Relaxed surfaces of LiTi2N3 (C2/m)

Miller indices refer to the conventional cell with roughly a = 5.1 Å, b = 8.9 Å, c = 5.1 Å, beta = 109.5°. A slab's termination, or an adsorbate's site, needn't be the most stable one. Unless it was free, the lattice is the bulk crystal's, which may come from another functional.

A (10-1) slab (10 Li, 30 N and 20 Ti atoms), relaxed in r2SCAN:
60
Lattice="5.9506 0 0 0 8.9278 0 0 0 23.293" pbc="T T F"
N 4.422 3.077 7.328
N 4.422 5.85 7.328
Li 0.008 1.488 7.382
Li 0.008 7.44 7.382
N 1.676 0 7.473
N 4.369 0 7.514
Ti 3.049 1.5 7.514
N 1.565 3.028 7.503
N 1.565 5.9 7.503
Ti 3.049 7.428 7.514
Ti 2.96 4.464 7.587
Ti 5.776 4.464 7.556
Ti 1.497 0 9.39
N 2.929 1.453 9.421
N 2.929 7.475 9.421
Ti 4.546 0 9.501
Ti 1.45 2.934 9.512
N 0.043 4.464 9.492
Ti 1.45 5.994 9.512
N 0.045 1.421 9.605
Li 4.437 2.976 9.568
N 2.866 4.464 9.557
Li 4.437 5.952 9.568
N 0.045 7.506 9.605
N 1.431 3.049 11.543
N 1.431 5.879 11.543
N 4.553 0 11.561
Li 2.962 1.451 11.646
Ti 5.937 1.457 11.646
Ti 2.962 4.464 11.646
Ti 5.937 4.464 11.646
Li 2.962 7.477 11.646
Ti 5.937 7.471 11.646
N 1.37 0 11.732
N 4.492 3.049 11.75
N 4.492 5.879 11.75
N 5.879 1.421 13.688
Li 1.486 2.976 13.725
N 3.057 4.464 13.736
Li 1.486 5.952 13.725
N 5.879 7.506 13.688
Ti 1.378 0 13.792
Ti 4.473 2.934 13.781
N 5.88 4.464 13.801
Ti 4.473 5.994 13.781
Ti 4.426 0 13.903
N 2.994 1.453 13.872
N 2.994 7.475 13.872
Ti 0.147 4.464 15.737
Ti 2.963 4.464 15.706
N 1.554 0 15.779
N 4.247 0 15.82
Ti 2.875 1.5 15.779
N 4.358 3.028 15.79
N 4.358 5.9 15.79
Ti 2.875 7.428 15.779
Li 5.915 1.488 15.91
Li 5.915 7.44 15.91
N 1.501 3.077 15.965
N 1.501 5.85 15.965

A (131) slab (10 Li, 30 N and 20 Ti atoms), relaxed in r2SCAN:
60
Lattice="6.6502 0 0 -2.6536 8.0023 0 0 0 23.2788" pbc="T T F"
N 0.985 0.169 7.316
N 3.741 5.679 7.31
N 4.915 1.533 7.427
Li 0.319 2.269 7.398
Li 1.67 4.974 7.427
Ti 3.028 0.997 7.526
N 2.428 2.901 7.54
Ti 4.301 3.804 7.481
N -0.495 4.373 7.505
N 0.953 7.024 7.511
Ti 3.138 7.625 7.542
Ti -0.97 6.352 7.559
N 3.075 1.031 9.44
Ti 2.32 2.99 9.437
N 4.35 3.596 9.415
Ti 5.033 1.645 9.545
Ti -0.342 4.275 9.46
N -0.88 6.284 9.529
Ti 1.045 6.923 9.517
N 2.948 7.69 9.475
Li 1.036 0.318 9.562
N 0.324 2.391 9.607
N 1.641 4.936 9.613
Li 3.676 5.637 9.561
N 1.014 6.891 11.54
Li 3.002 0.964 11.619
N 5.103 1.587 11.588
Ti 0.345 2.31 11.639
N -0.267 4.369 11.586
Ti 1.653 4.963 11.611
Ti -0.982 6.311 11.639
N 0.957 0.25 11.693
N 2.238 3.032 11.691
Li 4.339 3.655 11.66
N 3.673 5.731 11.739
Ti 3.034 7.659 11.668
N 0.367 2.229 13.672
Ti 2.308 2.975 13.734
Li -0.346 4.301 13.717
N -1.083 6.337 13.749
Li 1.011 6.984 13.718
N 3.046 7.685 13.666
Ti 1.033 0.344 13.819
Ti 5.021 1.629 13.842
N 4.266 3.588 13.838
N 1.739 4.932 13.804
Ti 3.642 5.698 13.761
N 2.99 1.023 13.864
N 4.913 1.718 15.739
Ti 1.549 4.997 15.737
Ti -0.993 6.269 15.72
N 1.186 0.246 15.773
Ti 3.039 0.815 15.797
Ti 4.312 3.622 15.753
N 3.734 5.598 15.768
Li 0.372 2.35 15.881
N 2.425 3.086 15.852
Li 3.017 7.648 15.852
N -0.294 4.45 15.962
N 0.946 6.943 15.969
